Relaxed crystal structures

MgZnTe2 (P-4m2), relaxed in HSEsol:
{"group": "P-4m2", "cell": {"a": 4.401, "c": 6.293}, "sites": [["Mg", "1a", 0, 0, 0], ["Zn", "1c", 0.5, 0.5, 0.5], ["Te", "2g", 0, 0.5, 0.2654]]}

BaMg16Zn15Te32 (P-42m), relaxed in HSEsol:
{"group": "P-42m", "cell": {"a": 12.56, "c": 12.682}, "sites": [["Ba", "1a", 0, 0, 0], ["Zn", "1b", 0.5, 0.5, 0.5], ["Zn", "1c", 0, 0, 0.5], ["Zn", "1d", 0.5, 0.5, 0], ["Zn", "2e", 0.5, 0, 0], ["Zn", "2f", 0.5, 0, 0.5], ["Zn", "4n", 0.2584, 0.2584, 0.0011], ["Zn", "4n", 0.2506, 0.2506, 0.5007], ["Mg", "8o", 0.2577, -0.0006, 0.257], ["Mg", "8o", 0.2499, 0.5004, 0.2501], ["Te", "4n", 0.1513, 0.1513, 0.1435], ["Te", "4n", 0.3799, 0.3799, 0.1191], ["Te", "8o", 0.1255, 0.6254, 0.1166], ["Te", "4n", 0.1251, 0.1251, 0.6174], ["Te", "4n", 0.3752, 0.3752, 0.6175], ["Te", "8o", 0.1266, 0.6215, 0.6136]]}

KMg16Zn15Te31Br (Cm), relaxed in HSEsol:
{"group": "Cm", "cell": {"a": 17.722, "b": 17.668, "c": 12.686, "beta": 89.75}, "sites": [["K", "2a", 0.0335, 0, 0.0168], ["Br", "2a", 0.1627, 0, 0.1705], ["Zn", "2a", 0.2787, 0, -0.0215], ["Zn", "2a", 0.5037, 0, 0.0001], ["Zn", "2a", 0.7475, 0, 0.0024], ["Zn", "4b", -0.0013, 0.2533, 0.9952], ["Zn", "4b", 0.2501, 0.2511, 0.0026], ["Zn", "2a", -0.0015, 0, 0.5013], ["Zn", "2a", 0.251, 0, 0.5037], ["Zn", "2a", 0.5005, 0, 0.5001], ["Zn", "2a", 0.7491, 0, 0.4989], ["Zn", "4b", -0.0002, 0.2499, 0.4988], ["Zn", "4b", 0.251, 0.2521, 0.5003], ["Mg", "4b", 0.129, 0.1285, 0.2637], ["Mg", "4b", 0.3758, 0.1274, 0.2509], ["Mg", "4b", 0.6251, 0.1271, 0.2487], ["Mg", "4b", 0.8715, 0.1233, 0.2487], ["Mg", "4b", 0.1232, 0.1282, 0.7438], ["Mg", "4b", 0.3756, 0.1265, 0.749], ["Mg", "4b", 0.6242, 0.1253, 0.7496], ["Mg", "4b", 0.8721, 0.1263, 0.7483], ["Te", "2a", 0.3812, 0, 0.1211], ["Te", "2a", 0.6236, 0, 0.1195], ["Te", "2a", 0.8655, 0, 0.1222], ["Te", "4b", 0.1234, 0.2453, 0.117], ["Te", "4b", 0.375, 0.2502, 0.1166], ["Te", "2a", 0.1243, 0, 0.6165], ["Te", "2a", 0.3757, 0, 0.6189], ["Te", "2a", 0.6246, 0, 0.6171], ["Te", "2a", 0.873, 0, 0.6169], ["Te", "4b", 0.1256, 0.2521, 0.6128], ["Te", "4b", 0.3745, 0.2499, 0.6149], ["Te", "4b", -0.0018, 0.124, 0.3812], ["Te", "4b", 0.2539, 0.126, 0.3883], ["Te", "4b", 0.5003, 0.125, 0.3821], ["Te", "4b", 0.7485, 0.1252, 0.3825], ["Te", "4b", -0.0016, 0.1407, 0.8657], ["Te", "4b", 0.2482, 0.1256, 0.8818], ["Te", "4b", 0.4993, 0.1215, 0.8823], ["Te", "4b", 0.7477, 0.1254, 0.8834]]}

KMg16Zn15Te31I (Cm), relaxed in HSEsol:
{"group": "Cm", "cell": {"a": 17.781, "b": 17.73, "c": 12.674, "beta": 89.94}, "sites": [["K", "2a", 0.0161, 0, 0.0137], ["I", "2a", 0.1637, 0, 0.1565], ["Zn", "2a", 0.2743, 0, -0.0166], ["Zn", "2a", 0.5034, 0, -0.0013], ["Zn", "2a", 0.7453, 0, 0.0016], ["Zn", "4b", -0.0011, 0.2549, 0.995], ["Zn", "4b", 0.2508, 0.2513, 0.0015], ["Zn", "2a", -0.001, 0, 0.5018], ["Zn", "2a", 0.2503, 0, 0.5026], ["Zn", "2a", 0.5004, 0, 0.5], ["Zn", "2a", 0.7493, 0, 0.4998], ["Zn", "4b", -0.0005, 0.2504, 0.5], ["Zn", "4b", 0.2507, 0.2516, 0.5014], ["Mg", "4b", 0.1276, 0.1361, 0.2659], ["Mg", "4b", 0.3758, 0.1267, 0.2503], ["Mg", "4b", 0.625, 0.1254, 0.2495], ["Mg", "4b", 0.8704, 0.1256, 0.2514], ["Mg", "4b", 0.1247, 0.128, 0.7445], ["Mg", "4b", 0.3756, 0.1258, 0.7487], ["Mg", "4b", 0.6247, 0.1253, 0.7492], ["Mg", "4b", 0.8727, 0.1268, 0.7478], ["Te", "2a", 0.3827, 0, 0.1197], ["Te", "2a", 0.6225, 0, 0.1187], ["Te", "2a", 0.8571, 0, 0.1319], ["Te", "4b", 0.124, 0.2489, 0.1157], ["Te", "4b", 0.3755, 0.2499, 0.1165], ["Te", "2a", 0.1247, 0, 0.6168], ["Te", "2a", 0.3753, 0, 0.6176], ["Te", "2a", 0.6247, 0, 0.6171], ["Te", "2a", 0.8738, 0, 0.6172], ["Te", "4b", 0.1257, 0.2517, 0.6133], ["Te", "4b", 0.3744, 0.2494, 0.6152], ["Te", "4b", -0.0023, 0.1246, 0.3824], ["Te", "4b", 0.2537, 0.1263, 0.3878], ["Te", "4b", 0.5001, 0.125, 0.3824], ["Te", "4b", 0.7478, 0.1257, 0.3847], ["Te", "4b", -0.0006, 0.1435, 0.8638], ["Te", "4b", 0.2495, 0.1256, 0.8817], ["Te", "4b", 0.4998, 0.121, 0.8809], ["Te", "4b", 0.7486, 0.125, 0.8828]]}

BaMg16Zn15Te32 (I-42m), relaxed in HSEsol:
{"group": "I-42m", "cell": {"a": 12.575, "c": 25.232}, "sites": [["Ba", "2a", 0, 0, 0], ["Zn", "2b", 0, 0, 0.5], ["Zn", "4c", 0, 0.5, 0], ["Zn", "8i", 0.2586, 0.2586, 0.0006], ["Zn", "4e", 0, 0, 0.2492], ["Zn", "4d", 0, 0.5, 0.25], ["Zn", "8i", 0.2512, 0.2512, 0.2506], ["Mg", "16j", 0.259, 0.0006, 0.1286], ["Mg", "16j", 0.251, 0.5014, 0.1251], ["Te", "8i", 0.1515, 0.1515, 0.0716], ["Te", "8i", 0.3801, 0.3801, 0.0597], ["Te", "16j", 0.1256, 0.6253, 0.0584], ["Te", "8i", 0.1252, 0.1252, 0.3077], ["Te", "8i", 0.3755, 0.3755, 0.31], ["Te", "16j", 0.1201, 0.6285, 0.3067]]}

BaMg16Zn15Te32 (I-42m), relaxed in r2SCAN:
{"group": "I-42m", "cell": {"a": 12.647, "c": 25.51}, "sites": [["Ba", "2a", 0, 0, 0], ["Zn", "2b", 0, 0, 0.5], ["Zn", "4c", 0, 0.5, 0], ["Zn", "8i", 0.2584, 0.2584, 0.0007], ["Zn", "4e", 0, 0, 0.2493], ["Zn", "4d", 0, 0.5, 0.25], ["Zn", "8i", 0.2511, 0.2511, 0.2503], ["Mg", "16j", 0.2588, 0.0006, 0.1286], ["Mg", "16j", 0.2511, 0.5014, 0.1251], ["Te", "8i", 0.1513, 0.1513, 0.0718], ["Te", "8i", 0.3801, 0.3801, 0.0597], ["Te", "16j", 0.1256, 0.6253, 0.0585], ["Te", "8i", 0.1253, 0.1253, 0.3078], ["Te", "8i", 0.3754, 0.3754, 0.3099], ["Te", "16j", 0.1198, 0.6282, 0.3069]]}

KMg15Zn15GaTe32 (P1), relaxed in HSEsol:
{"group": "P1", "cell": {"a": 12.56, "b": 12.502, "c": 12.636, "alpha": 90.08, "beta": 89.69, "gamma": 90.07}, "sites": [["K", "1a", -0.0206, 0.0303, -0.0105], ["Ga", "1a", 0.2567, 0.0031, 0.2552], ["Zn", "1a", 0.4947, 0.5062, 0.0004], ["Zn", "1a", 0.5011, 0.0031, 0.0013], ["Zn", "1a", -0.0002, 0.4981, -0.0004], ["Zn", "1a", 0.2614, 0.2526, 0.0042], ["Zn", "1a", 0.7456, 0.7432, 0.0026], ["Zn", "1a", 0.2464, 0.7491, -0.001], ["Zn", "1a", 0.7396, 0.2605, -0.0035], ["Zn", "1a", 0.0002, 0.0036, 0.4997], ["Zn", "1a", 0.5007, 0.4998, 0.5009], ["Zn", "1a", 0.4986, -0.0044, 0.4981], ["Zn", "1a", -0.0001, 0.5053, 0.4975], ["Zn", "1a", 0.2473, 0.2505, 0.5008], ["Zn", "1a", 0.7516, 0.7488, 0.5002], ["Zn", "1a", 0.2536, 0.7501, 0.4995], ["Zn", "1a", 0.7498, 0.2507, 0.4992], ["Mg", "1a", 0.7463, -0.0031, 0.2525], ["Mg", "1a", 0.0022, 0.2537, 0.2578], ["Mg", "1a", 0, 0.7504, 0.2472], ["Mg", "1a", 0.2495, 0.5009, 0.2506], ["Mg", "1a", 0.7513, 0.5004, 0.2487], ["Mg", "1a", 0.5013, 0.2508, 0.2477], ["Mg", "1a", 0.5001, 0.7507, 0.253], ["Mg", "1a", 0.2527, -0.0028, 0.7494], ["Mg", "1a", 0.7391, -0.0025, 0.7405], ["Mg", "1a", -0.0009, 0.2595, 0.7419], ["Mg", "1a", 0.0022, 0.7474, 0.7497], ["Mg", "1a", 0.2485, 0.4997, 0.7509], ["Mg", "1a", 0.7502, 0.4985, 0.7499], ["Mg", "1a", 0.502, 0.2504, 0.75], ["Mg", "1a", 0.4995, 0.7496, 0.7507], ["Te", "1a", 0.151, 0.1376, 0.1434], ["Te", "1a", 0.3786, 0.3798, 0.1199], ["Te", "1a", 0.6195, 0.6224, 0.1195], ["Te", "1a", 0.8572, 0.858, 0.1309], ["Te", "1a", 0.1249, 0.6232, 0.1174], ["Te", "1a", 0.627, 0.1259, 0.1172], ["Te", "1a", 0.3699, 0.8807, 0.1252], ["Te", "1a", 0.8762, 0.3707, 0.117], ["Te", "1a", 0.1324, 0.8813, 0.3761], ["Te", "1a", 0.8742, 0.124, 0.382], ["Te", "1a", 0.3758, 0.6238, 0.3831], ["Te", "1a", 0.6248, 0.3749, 0.3819], ["Te", "1a", 0.1264, 0.3787, 0.386], ["Te", "1a", 0.3745, 0.1206, 0.3808], ["Te", "1a", 0.624, 0.8728, 0.3856], ["Te", "1a", 0.8768, 0.6267, 0.381], ["Te", "1a", 0.1258, 0.1244, 0.6186], ["Te", "1a", 0.3746, 0.3734, 0.6169], ["Te", "1a", 0.6255, 0.6247, 0.6178], ["Te", "1a", 0.8776, 0.8742, 0.6161], ["Te", "1a", 0.1264, 0.6255, 0.6142], ["Te", "1a", 0.6176, 0.1251, 0.6089], ["Te", "1a", 0.3764, 0.8739, 0.6161], ["Te", "1a", 0.8749, 0.3814, 0.6096], ["Te", "1a", 0.1359, 0.8642, 0.8722], ["Te", "1a", 0.8316, 0.1652, 0.839], ["Te", "1a", 0.3729, 0.6268, 0.8836], ["Te", "1a", 0.615, 0.3851, 0.8829], ["Te", "1a", 0.127, 0.3695, 0.8862], ["Te", "1a", 0.3767, 0.1243, 0.8827], ["Te", "1a", 0.6233, 0.8732, 0.8852], ["Te", "1a", 0.8749, 0.6227, 0.883]]}

NaMg15Zn15GaTe32 (P1), relaxed in HSEsol:
{"group": "P1", "cell": {"a": 12.506, "b": 12.464, "c": 12.579, "alpha": 90.01, "beta": 89.87, "gamma": 90.02}, "sites": [["Na", "1a", -0.0027, 0.0026, -0.0016], ["Ga", "1a", 0.2543, 0.0031, 0.2531], ["Zn", "1a", 0.4993, 0.501, -0.0001], ["Zn", "1a", 0.5007, 0.0033, 0.0016], ["Zn", "1a", -0.0002, 0.499, -0.0003], ["Zn", "1a", 0.2575, 0.2517, 0.0042], ["Zn", "1a", 0.7465, 0.7459, 0.0025], ["Zn", "1a", 0.2483, 0.7475, -0.0012], ["Zn", "1a", 0.7462, 0.2546, -0.0041], ["Zn", "1a", 0.0003, 0.0035, 0.4996], ["Zn", "1a", 0.5009, 0.4997, 0.5009], ["Zn", "1a", 0.5009, -0.0041, 0.4994], ["Zn", "1a", 0, 0.5012, 0.4999], ["Zn", "1a", 0.2467, 0.2498, 0.5002], ["Zn", "1a", 0.7519, 0.7495, 0.5007], ["Zn", "1a", 0.2532, 0.7502, 0.4989], ["Zn", "1a", 0.7503, 0.2502, 0.5002], ["Mg", "1a", 0.748, -0.0019, 0.2506], ["Mg", "1a", 0.0014, 0.2516, 0.2539], ["Mg", "1a", -0.0014, 0.75, 0.2478], ["Mg", "1a", 0.2497, 0.5004, 0.2504], ["Mg", "1a", 0.7513, 0.5003, 0.2497], ["Mg", "1a", 0.5012, 0.2503, 0.2485], ["Mg", "1a", 0.5005, 0.7505, 0.2524], ["Mg", "1a", 0.2523, -0.002, 0.7493], ["Mg", "1a", 0.7458, 0.0005, 0.7473], ["Mg", "1a", -0.0021, 0.2531, 0.7488], ["Mg", "1a", 0.0021, 0.7481, 0.7494], ["Mg", "1a", 0.2492, 0.4998, 0.7509], ["Mg", "1a", 0.7506, 0.5001, 0.75], ["Mg", "1a", 0.5002, 0.2499, 0.7498], ["Mg", "1a", 0.4997, 0.7498, 0.751], ["Te", "1a", 0.1424, 0.13, 0.1345], ["Te", "1a", 0.3779, 0.378, 0.1196], ["Te", "1a", 0.6211, 0.6227, 0.119], ["Te", "1a", 0.8623, 0.8636, 0.1265], ["Te", "1a", 0.125, 0.6239, 0.1179], ["Te", "1a", 0.6262, 0.1264, 0.1175], ["Te", "1a", 0.3701, 0.8803, 0.1246], ["Te", "1a", 0.8757, 0.3728, 0.1172], ["Te", "1a", 0.1314, 0.881, 0.3761], ["Te", "1a", 0.8742, 0.1247, 0.382], ["Te", "1a", 0.3758, 0.624, 0.3827], ["Te", "1a", 0.6249, 0.3745, 0.3828], ["Te", "1a", 0.1255, 0.3767, 0.3841], ["Te", "1a", 0.3736, 0.1204, 0.3804], ["Te", "1a", 0.6254, 0.8736, 0.3844], ["Te", "1a", 0.8769, 0.6252, 0.3832], ["Te", "1a", 0.1254, 0.1248, 0.6186], ["Te", "1a", 0.3742, 0.3735, 0.6161], ["Te", "1a", 0.6253, 0.6253, 0.6177], ["Te", "1a", 0.8772, 0.8753, 0.6164], ["Te", "1a", 0.1264, 0.6252, 0.6142], ["Te", "1a", 0.6213, 0.125, 0.6134], ["Te", "1a", 0.3765, 0.8743, 0.616], ["Te", "1a", 0.875, 0.3771, 0.615], ["Te", "1a", 0.1361, 0.8646, 0.873], ["Te", "1a", 0.8602, 0.138, 0.8693], ["Te", "1a", 0.3759, 0.6243, 0.8841], ["Te", "1a", 0.621, 0.3789, 0.8813], ["Te", "1a", 0.1268, 0.3717, 0.8857], ["Te", "1a", 0.3755, 0.1249, 0.8831], ["Te", "1a", 0.6228, 0.8743, 0.885], ["Te", "1a", 0.8749, 0.6244, 0.883]]}

SrMg16Zn15Te32 (P-42m), relaxed in HSEsol:
{"group": "P-42m", "cell": {"a": 12.545, "c": 12.664}, "sites": [["Sr", "1a", 0, 0, 0], ["Zn", "1b", 0.5, 0.5, 0.5], ["Zn", "1c", 0, 0, 0.5], ["Zn", "1d", 0.5, 0.5, 0], ["Zn", "2e", 0.5, 0, 0], ["Zn", "2f", 0.5, 0, 0.5], ["Zn", "4n", 0.2572, 0.2572, 0.0008], ["Zn", "4n", 0.2503, 0.2503, 0.5007], ["Mg", "8o", 0.2563, -0.0004, 0.2556], ["Mg", "8o", 0.2499, 0.5003, 0.2502], ["Te", "4n", 0.1458, 0.1458, 0.1373], ["Te", "4n", 0.379, 0.379, 0.119], ["Te", "8o", 0.1255, 0.6251, 0.1168], ["Te", "4n", 0.125, 0.125, 0.6175], ["Te", "4n", 0.3752, 0.3752, 0.6173], ["Te", "8o", 0.1263, 0.6223, 0.6143]]}

BaMg16Zn15Te32 (C2), relaxed in HSEsol:
{"group": "C2", "cell": {"a": 25.095, "b": 12.628, "c": 14.045, "beta": 116.66}, "sites": [["Ba", "2a", 0, -0.0089, 0], ["Zn", "2a", 0, 0.5001, 0], ["Zn", "4c", 0.2456, -0.0011, -0.0011], ["Zn", "4c", 0.1942, 0.002, 0.2567], ["Zn", "4c", 0.4357, -0.003, 0.2487], ["Zn", "4c", 0.688, 0.0015, 0.2514], ["Zn", "4c", 0.9358, -0.0008, 0.262], ["Zn", "4c", 0.1264, 0.0014, 0.4937], ["Zn", "4c", 0.3772, -0.0032, 0.498], ["Mg", "4c", 0.1292, 0.2589, 0.0006], ["Mg", "4c", 0.3713, 0.2387, 0.0018], ["Mg", "4c", 0.0643, 0.2577, 0.2561], ["Mg", "4c", 0.3132, 0.2513, 0.2509], ["Mg", "4c", 0.5644, 0.2406, 0.2595], ["Mg", "4c", 0.8114, 0.2475, 0.2487], ["Mg", "2b", 0, 0.2466, 0.5], ["Mg", "2b", 0, 0.7496, 0.5], ["Mg", "4c", 0.2507, 0.2509, 0.4996], ["Te", "4c", 0.112, 0.1419, 0.1483], ["Te", "4c", 0.3398, 0.1104, 0.1263], ["Te", "4c", 0.5935, 0.1173, 0.1252], ["Te", "4c", 0.8461, 0.118, 0.1266], ["Te", "4c", 0.2863, 0.1185, 0.3804], ["Te", "4c", 0.5295, 0.1101, 0.378], ["Te", "4c", 0.7812, 0.1184, 0.377], ["Te", "4c", 0.0314, 0.1174, 0.3732], ["Te", "4c", 0.9612, 0.854, 0.155], ["Te", "4c", 0.2169, 0.8799, 0.1248], ["Te", "4c", 0.4685, 0.8832, 0.1241], ["Te", "4c", 0.7223, 0.889, 0.1272], ["Te", "4c", 0.1566, 0.883, 0.3703], ["Te", "4c", 0.406, 0.8771, 0.373], ["Te", "4c", 0.658, 0.8873, 0.3795], ["Te", "4c", 0.9046, 0.8834, 0.385]]}

BaMg16Zn15Te32 (F222), relaxed in HSEsol:
{"group": "F222", "cell": {"a": 12.497, "b": 25.096, "c": 25.383}, "sites": [["Ba", "4a", 0, 0, 0], ["Zn", "4b", 0, 0, 0.5], ["Zn", "8f", 0, 0.2441, 0], ["Zn", "16k", 0.2637, 0.1295, 0.0011], ["Zn", "8g", 0, 0, 0.2455], ["Zn", "8j", -0.0016, 0.25, 0.25], ["Zn", "8i", 0.25, 0.1256, 0.25], ["Zn", "8i", 0.25, 0.8751, 0.25], ["Mg", "16k", 0.2627, 0.0002, 0.1285], ["Mg", "16k", -0.0004, 0.128, 0.1278], ["Mg", "16k", 0.5003, 0.1257, 0.1257], ["Mg", "8h", 0.25, 0.25, 0.1256], ["Mg", "8h", 0.25, 0.25, 0.8754], ["Te", "16k", 0.1546, 0.0756, 0.0715], ["Te", "16k", 0.3838, 0.1924, 0.0596], ["Te", "16k", 0.6227, 0.063, 0.0584], ["Te", "16k", 0.8708, 0.185, 0.0584], ["Te", "16k", 0.8718, 0.0624, 0.1894], ["Te", "16k", 0.3818, 0.0634, 0.1951], ["Te", "16k", 0.1249, 0.1891, 0.1929], ["Te", "16k", 0.6265, 0.1877, 0.1915]]}

BaMg16Zn15Te32 (C2), relaxed in HSEsol:
{"group": "C2", "cell": {"a": 12.496, "b": 25.461, "c": 13.998, "beta": 116.48}, "sites": [["Ba", "2a", 0, 0.0006, 0], ["Mg", "2a", 0, 0.4999, 0], ["Mg", "4c", 0.2487, -0.0009, 0.4932], ["Mg", "4c", 0.3871, 0, 0.2556], ["Mg", "4c", 0.868, 0.9986, 0.2533], ["Mg", "2a", 0, 0.2462, 0], ["Mg", "2a", 0, 0.754, 0], ["Mg", "4c", 0.2491, 0.2505, 0.5003], ["Mg", "4c", 0.3753, 0.2501, 0.251], ["Mg", "4c", 0.8743, 0.2504, 0.2479], ["Mg", "2b", 0, 0.1238, 0.5], ["Zn", "2b", 0, 0.3744, 0.5], ["Zn", "2b", 0, 0.6254, 0.5], ["Zn", "2b", 0, 0.875, 0.5], ["Zn", "4c", 0.2587, 0.1282, -0.0008], ["Zn", "4c", 0.7416, 0.8715, 0.0014], ["Zn", "4c", 0.1301, 0.1274, 0.2523], ["Zn", "4c", 0.127, 0.8722, 0.2548], ["Zn", "4c", 0.6223, 0.1257, 0.249], ["Zn", "4c", 0.6247, 0.8743, 0.2514], ["Te", "4c", 0.2211, 0.0757, 0.143], ["Te", "4c", 0.9256, 0.9235, 0.1431], ["Te", "4c", 0.5704, 0.0671, 0.3805], ["Te", "4c", 0.8096, 0.933, 0.3803], ["Te", "4c", 0.6853, 0.0666, 0.1254], ["Te", "4c", 0.4391, 0.9331, 0.1246], ["Te", "4c", 0.062, 0.0636, 0.3656], ["Te", "4c", 0.3142, 0.9327, 0.3721], ["Te", "4c", 0.9364, 0.1822, 0.1257], ["Te", "4c", 0.1899, 0.8177, 0.1248], ["Te", "4c", 0.4421, 0.1871, 0.1247], ["Te", "4c", 0.6816, 0.8131, 0.1267], ["Te", "4c", 0.3146, 0.1853, 0.3787], ["Te", "4c", 0.0633, 0.815, 0.3785], ["Te", "4c", 0.8065, 0.1857, 0.3699], ["Te", "4c", 0.5613, 0.8159, 0.3752]]}

BaMg15Zn16Te32 (F222), relaxed in HSEsol:
{"group": "F222", "cell": {"a": 12.466, "b": 25.009, "c": 25.441}, "sites": [["Ba", "4a", 0, 0, 0], ["Mg", "4b", 0, 0, 0.5], ["Mg", "8f", 0, 0.2467, 0], ["Mg", "8g", 0, 0, 0.2463], ["Mg", "8i", 0.25, 0.1246, 0.25], ["Mg", "8i", 0.25, 0.6256, 0.25], ["Mg", "8j", 0.0035, 0.25, 0.25], ["Mg", "16k", 0.2413, 0.1277, 0.5004], ["Zn", "8h", 0.25, 0.25, 0.1246], ["Zn", "8h", 0.25, 0.25, 0.6256], ["Zn", "16k", 0.0003, 0.1275, 0.8723], ["Zn", "16k", 0.001, 0.1256, 0.3744], ["Zn", "16k", 0.2413, 0.0008, 0.6282], ["Te", "16k", 0.1185, 0.0634, 0.6868], ["Te", "16k", 0.1197, 0.1903, 0.5672], ["Te", "16k", 0.1236, 0.0623, 0.4333], ["Te", "16k", 0.1247, 0.1895, 0.8144], ["Te", "16k", 0.1275, 0.0626, 0.1824], ["Te", "16k", 0.127, 0.1861, 0.0664], ["Te", "16k", 0.1271, 0.1876, 0.3164], ["Te", "16k", 0.1466, 0.0724, 0.924]]}

BaMg16Zn15Te32 (P1), relaxed in HSEsol:
{"group": "P1", "cell": {"a": 12.514, "b": 14.023, "c": 14.152, "alpha": 78.59, "beta": 63.7, "gamma": 63.43}, "sites": [["Ba", "1a", -0.0008, 0.0026, 0.0025], ["Zn", "1a", 0.4999, 0, 0.0001], ["Zn", "1a", 0.7554, 0.4884, 0.0002], ["Zn", "1a", 0.2447, 0.5118, -0.0001], ["Zn", "1a", 0.1332, 0.2596, 0.0023], ["Zn", "1a", 0.8649, 0.7409, 0.0017], ["Zn", "1a", 0.6085, 0.2584, 0.9978], ["Zn", "1a", 0.3935, 0.7416, 0.9979], ["Zn", "1a", 0.7542, 0, 0.4913], ["Zn", "1a", 0.2459, -0.0002, 0.5091], ["Zn", "1a", 0.498, 0.5005, 0.5006], ["Zn", "1a", 0.0014, 0.5001, 0.5001], ["Zn", "1a", 0.8742, 0.2511, 0.5004], ["Zn", "1a", 0.6252, 0.749, 0.5002], ["Zn", "1a", 0.1248, 0.75, 0.4998], ["Zn", "1a", 0.3751, 0.2499, 0.5], ["Mg", "1a", 0.1339, 0.0004, 0.258], ["Mg", "1a", 0.6098, -0.0004, 0.2568], ["Mg", "1a", 0.8663, 0, 0.7429], ["Mg", "1a", 0.3909, -0.0002, 0.7434], ["Mg", "1a", 0.7432, 0.257, 0.2565], ["Mg", "1a", 0.0005, 0.7441, 0.2552], ["Mg", "1a", 0.0003, 0.2558, 0.7445], ["Mg", "1a", 0.2547, 0.7445, 0.7449], ["Mg", "1a", 0.2488, 0.2517, 0.2516], ["Mg", "1a", 0.4999, 0.7486, 0.2515], ["Mg", "1a", 0.4998, 0.2517, 0.7487], ["Mg", "1a", 0.7515, 0.7485, 0.7487], ["Mg", "1a", 0.8744, 0.5002, 0.2513], ["Mg", "1a", 0.6255, 0.5003, 0.749], ["Mg", "1a", 0.1246, 0.4998, 0.7509], ["Mg", "1a", 0.3757, 0.5, 0.2493], ["Te", "1a", 0.0075, 0.153, 0.1451], ["Te", "1a", 0.8505, 0.8491, 0.1419], ["Te", "1a", 0.8424, 0.1502, 0.8571], ["Te", "1a", 0.3, 0.8498, 0.8577], ["Te", "1a", 0.1321, 0.3852, 0.1192], ["Te", "1a", 0.7492, 0.6152, 0.1191], ["Te", "1a", 0.4842, 0.3846, 0.8809], ["Te", "1a", 0.6351, 0.6155, 0.8811], ["Te", "1a", 0.5013, 0.1258, 0.1169], ["Te", "1a", 0.3817, 0.8742, 0.117], ["Te", "1a", 0.3728, 0.1262, 0.8833], ["Te", "1a", 0.7439, 0.8739, 0.883], ["Te", "1a", 0.6277, 0.3698, 0.1168], ["Te", "1a", 0.256, 0.6299, 0.1168], ["Te", "1a", 0.0023, 0.3699, 0.8834], ["Te", "1a", 0.1146, 0.6295, 0.8831], ["Te", "1a", 0.6202, 0.125, 0.3787], ["Te", "1a", 0.001, 0.875, 0.3787], ["Te", "1a", 0.2555, 0.1248, 0.6212], ["Te", "1a", 0.124, 0.8748, 0.6207], ["Te", "1a", 0.1234, 0.1269, 0.3907], ["Te", "1a", 0.4872, 0.8733, 0.3899], ["Te", "1a", 0.7501, 0.1265, 0.61], ["Te", "1a", 0.6397, 0.8733, 0.6101], ["Te", "1a", 0.7427, 0.3789, 0.3865], ["Te", "1a", 0.8712, 0.622, 0.3858], ["Te", "1a", 0.8788, 0.3782, 0.6144], ["Te", "1a", 0.5066, 0.6222, 0.6147], ["Te", "1a", 0.2473, 0.3755, 0.383], ["Te", "1a", 0.3699, 0.6246, 0.3829], ["Te", "1a", 0.3774, 0.3754, 0.6171], ["Te", "1a", 0.0055, 0.6245, 0.6172]]}
